Relaxed structures from a DFT study of HCl adsorbed on bare zinc-blende ZnS(110)

They can include metastable forms and reference structures, such as a clean host or a free molecule. Learned potentials proposed many of the starting structures, and made any amorphous part.

A slab (ClHS30Zn30), relaxed in r2SCAN+rVV10 with the first 24 atoms held:
62
Lattice="11.3905 0 0 0 10.7391 0 0 0 25" pbc="T T F"
S 1.899 3.935 5
S 5.695 3.935 5.001
S 9.492 3.935 5
S 1.899 9.304 5
S 5.695 9.304 5.001
S 9.492 9.304 5
Zn 0 5.002 5.55
Zn 3.797 5.002 5.551
Zn 7.594 5.002 5.551
Zn 0 10.371 5.551
Zn 3.797 10.371 5.551
Zn 7.594 10.371 5.551
S 0 1.351 7.039
S 3.797 1.351 7.039
S 7.594 1.351 7.039
Zn 1.899 2.704 6.959
Zn 5.695 2.704 6.959
Zn 9.492 2.704 6.959
S 0 6.721 7.039
S 3.797 6.72 7.039
S 7.594 6.72 7.039
Zn 1.899 8.074 6.959
Zn 5.695 8.073 6.959
Zn 9.492 8.074 6.959
S 1.891 4.003 8.937
S 5.692 4.018 8.918
S 9.494 4.002 8.933
Zn 3.784 5.37 8.93
Zn 7.603 5.37 8.927
Zn 11.384 5.378 8.938
S 1.902 9.37 8.935
S 5.694 9.372 8.926
S 9.498 9.373 8.931
Zn 0.003 10.736 8.935
Zn 3.798 10.737 8.935
Zn 7.598 10.728 8.938
S -0.001 1.347 10.831
S 3.801 1.347 10.837
S 7.596 1.337 10.819
Zn 5.714 2.678 10.835
S 3.801 6.712 10.83
S 7.599 6.735 10.809
S 11.376 6.738 10.829
Zn 1.897 2.692 10.901
Zn 9.485 2.692 10.901
Zn 1.895 8.073 10.91
Zn 5.701 8.09 10.902
Zn 9.474 8.123 10.934
Zn 0.018 5.015 12.301
Zn 3.77 4.998 12.31
Zn 7.662 5.03 12.282
Zn 3.789 10.351 12.322
Zn 11.363 10.374 12.335
Zn 7.542 10.549 12.555
S 5.734 3.957 12.799
S 1.899 3.918 12.873
S 9.519 3.934 12.861
S 1.878 9.305 12.864
S 5.676 9.276 12.853
S 9.453 9.342 12.883
H 6.539 2.408 13.864
Cl 7.215 1.422 14.497

A slab (ClHS30Zn30), relaxed in r2SCAN+rVV10 with the first 24 atoms held:
62
Lattice="11.3905 0 0 0 10.7391 0 0 0 25" pbc="T T F"
S 1.899 3.935 5
S 5.695 3.935 5.001
S 9.492 3.935 5
S 1.899 9.304 5
S 5.695 9.304 5.001
S 9.492 9.304 5
Zn 0 5.002 5.55
Zn 3.797 5.002 5.551
Zn 7.594 5.002 5.551
Zn 0 10.371 5.551
Zn 3.797 10.371 5.551
Zn 7.594 10.371 5.551
S 0 1.351 7.039
S 3.797 1.351 7.039
S 7.594 1.351 7.039
Zn 1.899 2.704 6.959
Zn 5.695 2.704 6.959
Zn 9.492 2.704 6.959
S 0 6.721 7.039
S 3.797 6.72 7.039
S 7.594 6.72 7.039
Zn 1.899 8.074 6.959
Zn 5.695 8.073 6.959
Zn 9.492 8.074 6.959
Zn 0.01 0 8.927
Zn 3.791 0.007 8.939
Zn 7.581 0.001 8.93
S 1.904 4.003 8.931
S 5.7 4.001 8.934
S 9.491 4.003 8.926
Zn 0.005 5.359 8.938
Zn 3.8 5.366 8.935
Zn 7.595 5.367 8.935
S 1.9 9.372 8.934
S 5.688 9.373 8.937
S 9.49 9.387 8.918
S 7.598 1.342 10.83
S 0.006 1.365 10.809
S 3.784 1.368 10.829
S 0.003 6.707 10.819
S 3.797 6.716 10.83
S 7.598 6.717 10.837
Zn 9.512 8.049 10.836
Zn 5.693 2.703 10.91
Zn 9.498 2.72 10.902
Zn 1.881 2.752 10.933
Zn 1.892 8.061 10.901
Zn 5.695 8.062 10.901
Zn 3.771 5.004 12.334
Zn 7.588 4.982 12.321
Zn 0.068 10.399 12.282
Zn 3.815 10.385 12.302
Zn 7.568 10.368 12.309
Zn 11.342 5.176 12.552
S 9.532 9.327 12.801
S 5.677 3.936 12.863
S 9.474 3.908 12.853
S 1.862 3.97 12.882
S 1.926 9.304 12.861
S 5.697 9.288 12.873
H 10.347 7.775 13.866
Cl 11.025 6.79 14.496
